Relaxed surfaces of SmPd6Ge4 (P-6m2)

Miller indices refer to the conventional cell with roughly a = 7.3 Å, c = 4.0 Å. A slab's termination, or an adsorbate's site, needn't be the most stable one. Unless it was free, the lattice is the bulk crystal's, which may come from another functional.

A (20-21) slab (12 Ge, 18 Pd and 3 Sm atoms), relaxed in RPBE with the first 11 atoms held:
33
Lattice="7.4261 0 0 3.713 10.2353 0 0 0 21.9566" pbc="T T F"
Ge 7.426 5.791 10.232
Pd 7.426 3.157 10.324
Pd 3.713 0.284 10.714
Pd 5.93 7.882 10.811
Pd 8.922 7.882 10.811
Sm 0 0 11.065
Pd 2.248 4.976 11.241
Pd 5.178 4.976 11.241
Ge 2.127 2.32 11.361
Ge 5.299 2.32 11.361
Ge 3.713 7.144 11.725
Ge 7.426 2.69 7.746
Pd 7.426 0.141 8.088
Pd 7.426 7.397 8.313
Pd 5.972 4.77 8.371
Pd 8.88 4.77 8.371
Sm 3.713 7.092 8.678
Ge 5.979 9.468 8.729
Ge 8.873 9.468 8.729
Pd 2.209 1.876 8.83
Pd 5.217 1.876 8.83
Ge 3.713 3.946 8.968
Pd 7.426 6.236 12.843
Ge 7.426 8.925 12.825
Pd 3.713 3.377 13.106
Pd 2.128 0.668 13.257
Pd 5.298 0.668 13.257
Sm 7.426 3.106 13.496
Pd 5.147 8.037 13.63
Pd 9.705 8.037 13.63
Ge 2.269 5.452 13.823
Ge 5.157 5.452 13.823
Ge 3.713 10.11 14.295

A (20-21) slab (12 Ge, 18 Pd and 3 Sm atoms), relaxed in RPBE with the first 17 atoms held:
33
Lattice="7.4261 0 0 3.713 10.2353 0 0 0 21.9566" pbc="T T F"
Ge 3.713 10.11 6.412
Ge 2.269 5.452 6.884
Ge 5.157 5.452 6.884
Pd 5.147 8.037 7.076
Pd 9.705 8.037 7.076
Sm 7.426 3.106 7.211
Pd 2.128 0.668 7.449
Pd 5.298 0.668 7.449
Pd 3.713 3.377 7.601
Pd 7.426 6.236 7.863
Ge 7.426 8.925 7.882
Ge 3.713 7.144 8.982
Ge 2.127 2.32 9.346
Ge 5.299 2.32 9.346
Pd 2.248 4.976 9.465
Pd 5.178 4.976 9.465
Sm 0 0 9.641
Pd 5.933 7.944 9.936
Pd 8.919 7.944 9.936
Pd 3.713 0.291 9.954
Pd 7.426 3.233 10.243
Ge 7.426 5.855 10.509
Ge 3.713 3.972 11.72
Pd 2.207 1.9 11.857
Pd 5.219 1.9 11.857
Sm 3.713 7.111 12.026
Ge 5.984 9.509 11.998
Ge 8.868 9.509 11.998
Pd 5.975 4.784 12.323
Pd 8.877 4.784 12.323
Pd 7.426 7.437 12.434
Pd 7.426 0.171 12.628
Ge 7.426 2.717 12.894

A (20-21) slab with C added as an adsorbate (1 C, 12 Ge, 18 Pd and 3 Sm atoms), relaxed in RPBE with the first 16 atoms held:
34
Lattice="7.4261 0 0 3.713 10.2353 0 0 0 21.9566" pbc="T T F"
Ge 7.426 2.69 6.496
Pd 7.426 0.141 6.838
Pd 5.972 4.77 7.121
Pd 8.88 4.77 7.121
Pd 7.426 7.397 7.063
Sm 3.713 7.092 7.428
Ge 5.979 9.468 7.479
Ge 8.873 9.468 7.479
Pd 2.209 1.876 7.58
Pd 5.217 1.876 7.58
Ge 3.713 3.946 7.718
Ge 7.426 5.791 8.982
Pd 7.426 3.157 9.074
Pd 3.713 0.284 9.464
Pd 5.93 7.882 9.561
Pd 8.922 7.882 9.561
Pd 2.248 4.955 9.899
Pd 5.178 4.954 9.9
Sm 3.713 10.188 9.857
Ge 2.173 2.316 10.098
Ge 5.252 2.316 10.098
Ge 3.714 7.038 10.479
Pd 7.425 6.248 11.558
Ge 7.426 8.91 11.59
Pd 3.712 3.401 11.83
Pd 2.027 0.577 11.928
Pd 5.399 0.577 11.928
Sm 7.424 3.203 12.199
Pd 5.16 7.936 12.394
Pd 9.692 7.933 12.392
Ge 2.271 5.427 12.534
Ge 5.152 5.429 12.534
C 7.426 0.882 12.585
Ge 3.709 9.588 13.738

A (20-21) slab (12 Ge, 18 Pd and 3 Sm atoms), relaxed in RPBE with the first 16 atoms held:
33
Lattice="7.4261 0 0 3.713 10.2353 0 0 0 21.9566" pbc="T T F"
Ge 7.426 2.69 6.496
Pd 7.426 0.141 6.838
Pd 5.972 4.77 7.121
Pd 8.88 4.77 7.121
Pd 7.426 7.397 7.063
Sm 3.713 7.092 7.428
Ge 5.979 9.468 7.479
Ge 8.873 9.468 7.479
Pd 2.209 1.876 7.58
Pd 5.217 1.876 7.58
Ge 3.713 3.946 7.718
Ge 7.426 5.791 8.982
Pd 7.426 3.157 9.074
Pd 3.713 0.284 9.464
Pd 5.93 7.882 9.561
Pd 8.922 7.882 9.561
Sm 3.713 10.21 9.777
Pd 2.254 4.969 9.912
Pd 5.172 4.969 9.912
Ge 2.18 2.318 10.125
Ge 5.246 2.318 10.125
Ge 3.713 7.057 10.507
Pd 7.426 6.226 11.577
Ge 7.426 8.914 11.568
Pd 3.713 3.423 11.862
Pd 2.127 0.652 12.001
Pd 5.299 0.652 12.001
Sm 7.426 3.085 12.217
Pd 5.149 8.028 12.377
Pd 9.703 8.028 12.377
Ge 2.24 5.445 12.548
Ge 5.186 5.445 12.548
Ge 3.713 10.097 13.027

A (20-21) slab with O added as an adsorbate (12 Ge, 1 O, 18 Pd and 3 Sm atoms), relaxed in RPBE with the first 16 atoms held:
34
Lattice="7.4261 0 0 3.713 10.2353 0 0 0 21.9566" pbc="T T F"
Ge 7.426 2.69 6.496
Pd 7.426 0.141 6.838
Pd 5.972 4.77 7.121
Pd 8.88 4.77 7.121
Pd 7.426 7.397 7.063
Sm 3.713 7.092 7.428
Ge 5.979 9.468 7.479
Ge 8.873 9.468 7.479
Pd 2.209 1.876 7.58
Pd 5.217 1.876 7.58
Ge 3.713 3.946 7.718
Ge 7.426 5.791 8.982
Pd 7.426 3.157 9.074
Pd 3.713 0.284 9.464
Pd 5.93 7.882 9.561
Pd 8.922 7.882 9.561
Sm 3.731 10.189 9.765
Pd 2.308 4.962 9.85
Ge 2.166 2.3 10.115
Ge 5.263 2.296 10.142
Pd 5.231 4.906 10.066
Ge 3.714 7.057 10.467
Pd 7.484 6.194 11.522
Ge 7.44 8.834 11.597
Pd 3.635 3.323 11.871
Pd 2.187 0.589 11.99
Pd 5.344 0.552 11.954
Pd 5.176 7.953 12.405
Pd 9.728 7.96 12.375
Sm 7.411 3.015 12.455
Ge 2.324 5.41 12.517
Ge 5.277 5.377 12.752
Ge 3.766 9.99 12.988
O 6.103 4.097 13.763

A (20-21) slab with O added as an adsorbate (12 Ge, 1 O, 18 Pd and 3 Sm atoms), relaxed in RPBE with the first 17 atoms held:
34
Lattice="7.4261 0 0 3.713 10.2353 0 0 0 21.9566" pbc="T T F"
Ge 3.713 10.11 6.412
Ge 2.269 5.452 6.884
Ge 5.157 5.452 6.884
Pd 5.147 8.037 7.076
Pd 9.705 8.037 7.076
Sm 7.426 3.106 7.211
Pd 2.128 0.668 7.449
Pd 5.298 0.668 7.449
Pd 3.713 3.377 7.601
Pd 7.426 6.236 7.863
Ge 7.426 8.925 7.882
Ge 3.713 7.144 8.982
Ge 2.127 2.32 9.346
Ge 5.299 2.32 9.346
Pd 2.248 4.976 9.465
Pd 5.178 4.976 9.465
Sm 0 0 9.641
Pd 3.738 0.288 9.926
Pd 5.934 7.954 9.888
Pd 8.888 7.893 9.954
Pd 7.417 3.257 10.266
Ge 7.415 5.856 10.529
Ge 3.771 3.922 11.612
Pd 5.263 1.839 11.841
Pd 2.228 1.895 11.849
Ge 6.039 9.572 11.924
Ge 8.908 9.46 11.997
Pd 8.934 4.739 12.271
Sm 3.881 7.072 12.268
Pd 6.015 4.661 12.456
Pd 7.392 7.503 12.49
Pd 7.464 0.139 12.605
Ge 7.472 2.661 12.908
O 5.539 6.562 13.408

A (20-21) slab with CO added as an adsorbate (1 C, 12 Ge, 1 O, 18 Pd and 3 Sm atoms), relaxed in RPBE with the first 17 atoms held:
35
Lattice="7.4261 0 0 3.713 10.2353 0 0 0 21.9566" pbc="T T F"
Ge 3.713 10.11 6.412
Ge 2.269 5.452 6.884
Ge 5.157 5.452 6.884
Pd 5.147 8.037 7.076
Pd 9.705 8.037 7.076
Sm 7.426 3.106 7.211
Pd 2.128 0.668 7.449
Pd 5.298 0.668 7.449
Pd 3.713 3.377 7.601
Pd 7.426 6.236 7.863
Ge 7.426 8.925 7.882
Ge 3.713 7.144 8.982
Ge 2.127 2.32 9.346
Ge 5.299 2.32 9.346
Pd 2.248 4.976 9.465
Pd 5.178 4.976 9.465
Sm 0 0 9.641
Pd 5.941 7.94 9.91
Pd 3.731 0.287 9.958
Pd 8.903 7.912 9.991
Pd 7.419 3.253 10.282
Ge 7.438 5.833 10.441
Ge 3.769 3.984 11.695
Pd 2.236 1.895 11.86
Pd 5.244 1.902 11.863
Sm 3.709 7.118 12.018
Ge 5.97 9.523 11.953
Ge 8.859 9.482 12.038
Pd 8.924 4.751 12.289
Pd 6.031 4.835 12.468
Pd 7.329 7.391 12.492
Pd 7.426 0.145 12.621
Ge 7.469 2.662 12.89
C 6.225 6.353 13.876
O 5.885 6.506 14.997

A (20-21) slab with CO added as an adsorbate (1 C, 12 Ge, 1 O, 18 Pd and 3 Sm atoms), relaxed in RPBE with the first 17 atoms held:
35
Lattice="7.4261 0 0 3.713 10.2353 0 0 0 21.9566" pbc="T T F"
Ge 3.713 10.11 6.412
Ge 2.269 5.452 6.884
Ge 5.157 5.452 6.884
Pd 5.147 8.037 7.076
Pd 9.705 8.037 7.076
Sm 7.426 3.106 7.211
Pd 2.128 0.668 7.449
Pd 5.298 0.668 7.449
Pd 3.713 3.377 7.601
Pd 7.426 6.236 7.863
Ge 7.426 8.925 7.882
Ge 3.713 7.144 8.982
Ge 2.127 2.32 9.346
Ge 5.299 2.32 9.346
Pd 2.248 4.976 9.465
Pd 5.178 4.976 9.465
Sm 0 0 9.641
Pd 5.938 7.937 9.91
Pd 3.728 0.289 9.954
Pd 8.901 7.916 9.986
Pd 7.419 3.249 10.282
Ge 7.442 5.833 10.439
Ge 3.77 3.982 11.682
Pd 2.237 1.899 11.859
Pd 5.247 1.899 11.86
Ge 5.973 9.531 11.944
Ge 8.862 9.485 12.037
Sm 3.685 7.121 12.052
Pd 8.925 4.753 12.283
Pd 6.028 4.833 12.456
Pd 7.325 7.401 12.485
Pd 7.429 0.153 12.619
Ge 7.47 2.672 12.896
C 6.004 6.458 13.732
O 5.331 6.77 14.667

A (20-21) slab with H added as an adsorbate (12 Ge, 1 H, 18 Pd and 3 Sm atoms), relaxed in RPBE with the first 17 atoms held:
34
Lattice="7.4261 0 0 3.713 10.2353 0 0 0 21.9566" pbc="T T F"
Ge 3.713 10.11 6.412
Ge 2.269 5.452 6.884
Ge 5.157 5.452 6.884
Pd 5.147 8.037 7.076
Pd 9.705 8.037 7.076
Sm 7.426 3.106 7.211
Pd 2.128 0.668 7.449
Pd 5.298 0.668 7.449
Pd 3.713 3.377 7.601
Pd 7.426 6.236 7.863
Ge 7.426 8.925 7.882
Ge 3.713 7.144 8.982
Ge 2.127 2.32 9.346
Ge 5.299 2.32 9.346
Pd 2.248 4.976 9.465
Pd 5.178 4.976 9.465
Sm 0 0 9.641
Pd 5.941 7.963 9.887
Pd 3.729 0.288 9.953
Pd 8.916 7.892 9.992
Pd 7.418 3.246 10.274
Ge 7.421 5.845 10.492
Ge 3.75 3.969 11.698
Pd 2.215 1.898 11.854
Pd 5.233 1.891 11.855
Sm 3.858 7.108 12.043
Ge 5.987 9.536 11.965
Ge 8.869 9.459 12.024
Pd 8.915 4.763 12.298
Pd 6.009 4.77 12.411
Pd 7.321 7.414 12.469
Pd 7.426 0.145 12.617
Ge 7.45 2.673 12.891
H 6.024 6.355 13.249

A (20-21) slab with H added as an adsorbate (12 Ge, 1 H, 18 Pd and 3 Sm atoms), relaxed in RPBE with the first 17 atoms held:
34
Lattice="7.4261 0 0 3.713 10.2353 0 0 0 21.9566" pbc="T T F"
Ge 3.713 10.11 6.412
Ge 2.269 5.452 6.884
Ge 5.157 5.452 6.884
Pd 5.147 8.037 7.076
Pd 9.705 8.037 7.076
Sm 7.426 3.106 7.211
Pd 2.128 0.668 7.449
Pd 5.298 0.668 7.449
Pd 3.713 3.377 7.601
Pd 7.426 6.236 7.863
Ge 7.426 8.925 7.882
Ge 3.713 7.144 8.982
Ge 2.127 2.32 9.346
Ge 5.299 2.32 9.346
Pd 2.248 4.976 9.465
Pd 5.178 4.976 9.465
Sm 0 0 9.641
Pd 5.94 7.939 9.932
Pd 8.913 7.939 9.932
Pd 3.713 0.294 9.952
Pd 7.426 3.245 10.259
Ge 7.426 5.843 10.448
Ge 3.713 3.988 11.778
Pd 2.213 1.891 11.863
Pd 5.213 1.891 11.863
Sm 3.713 7.112 12.016
Ge 5.993 9.487 11.993
Ge 8.859 9.487 11.993
Pd 6.003 4.784 12.383
Pd 8.849 4.784 12.383
Pd 7.426 7.368 12.451
Pd 7.426 0.11 12.631
Ge 7.426 2.63 12.85
H 7.426 5.757 13.323

A (20-21) slab with H added as an adsorbate (12 Ge, 1 H, 18 Pd and 3 Sm atoms), relaxed in RPBE with the first 16 atoms held:
34
Lattice="7.4261 0 0 3.713 10.2353 0 0 0 21.9566" pbc="T T F"
Ge 7.426 2.69 6.496
Pd 7.426 0.141 6.838
Pd 5.972 4.77 7.121
Pd 8.88 4.77 7.121
Pd 7.426 7.397 7.063
Sm 3.713 7.092 7.428
Ge 5.979 9.468 7.479
Ge 8.873 9.468 7.479
Pd 2.209 1.876 7.58
Pd 5.217 1.876 7.58
Ge 3.713 3.946 7.718
Ge 7.426 5.791 8.982
Pd 7.426 3.157 9.074
Pd 3.713 0.284 9.464
Pd 5.93 7.882 9.561
Pd 8.922 7.882 9.561
Pd 2.252 4.976 9.905
Pd 5.175 4.976 9.905
Sm 3.714 10.216 9.88
Ge 2.183 2.328 10.113
Ge 5.244 2.328 10.113
Ge 3.713 7.051 10.51
Pd 7.426 6.25 11.584
Ge 7.427 8.915 11.565
Pd 3.713 3.446 11.847
Pd 2.121 0.645 11.982
Pd 5.307 0.644 11.98
Sm 7.427 3.163 12.184
Pd 5.148 8.025 12.384
Pd 9.706 8.024 12.383
Ge 2.238 5.461 12.548
Ge 5.189 5.462 12.548
Ge 3.714 10.107 13.101
H 7.424 0.153 14.65

A (20-21) slab with CH3 added as an adsorbate (1 C, 12 Ge, 3 H, 18 Pd and 3 Sm atoms), relaxed in RPBE with the first 16 atoms held:
37
Lattice="7.4261 0 0 3.713 10.2353 0 0 0 21.9566" pbc="T T F"
Ge 7.426 2.69 6.496
Pd 7.426 0.141 6.838
Pd 5.972 4.77 7.121
Pd 8.88 4.77 7.121
Pd 7.426 7.397 7.063
Sm 3.713 7.092 7.428
Ge 5.979 9.468 7.479
Ge 8.873 9.468 7.479
Pd 2.209 1.876 7.58
Pd 5.217 1.876 7.58
Ge 3.713 3.946 7.718
Ge 7.426 5.791 8.982
Pd 7.426 3.157 9.074
Pd 3.713 0.284 9.464
Pd 5.93 7.882 9.561
Pd 8.922 7.882 9.561
Pd 2.251 4.977 9.907
Pd 5.176 4.978 9.907
Sm 3.714 10.217 9.894
Ge 2.186 2.329 10.113
Ge 5.241 2.329 10.113
Ge 3.713 7.053 10.507
Pd 7.427 6.261 11.585
Ge 7.427 8.928 11.568
Pd 3.714 3.455 11.85
Pd 2.105 0.649 11.987
Pd 5.322 0.649 11.984
Sm 7.427 3.184 12.159
Pd 5.146 8.041 12.378
Pd 9.709 8.041 12.376
Ge 2.241 5.476 12.548
Ge 5.186 5.477 12.548
Ge 3.713 10.111 13.154
C 7.414 0.18 15.155
H 7.56 1.246 15.387
H 4.519 9.846 15.614
H 10.166 10.089 15.571

A (20-21) slab with CH3 added as an adsorbate (1 C, 12 Ge, 3 H, 18 Pd and 3 Sm atoms), relaxed in RPBE with the first 17 atoms held:
37
Lattice="7.4261 0 0 3.713 10.2353 0 0 0 21.9566" pbc="T T F"
Ge 3.713 10.11 6.412
Ge 2.269 5.452 6.884
Ge 5.157 5.452 6.884
Pd 5.147 8.037 7.076
Pd 9.705 8.037 7.076
Sm 7.426 3.106 7.211
Pd 2.128 0.668 7.449
Pd 5.298 0.668 7.449
Pd 3.713 3.377 7.601
Pd 7.426 6.236 7.863
Ge 7.426 8.925 7.882
Ge 3.713 7.144 8.982
Ge 2.127 2.32 9.346
Ge 5.299 2.32 9.346
Pd 2.248 4.976 9.465
Pd 5.178 4.976 9.465
Sm 0 0 9.641
Pd 3.723 0.274 9.943
Pd 5.937 7.923 9.941
Pd 8.926 7.921 9.914
Pd 7.407 3.267 10.291
Ge 7.424 5.846 10.502
Ge 3.752 3.927 11.616
Pd 5.262 1.857 11.836
Pd 2.225 1.873 11.854
Ge 6.021 9.495 11.981
Ge 8.932 9.481 11.98
Sm 3.791 7.052 12.11
Pd 8.914 4.752 12.289
Pd 7.542 7.448 12.415
Pd 5.948 4.844 12.453
Pd 7.47 0.145 12.632
Ge 7.457 2.69 12.884
C 5.024 5.927 14.157
H 3.942 5.733 14.327
H 5.236 7.008 14.299
H 5.538 5.426 14.986
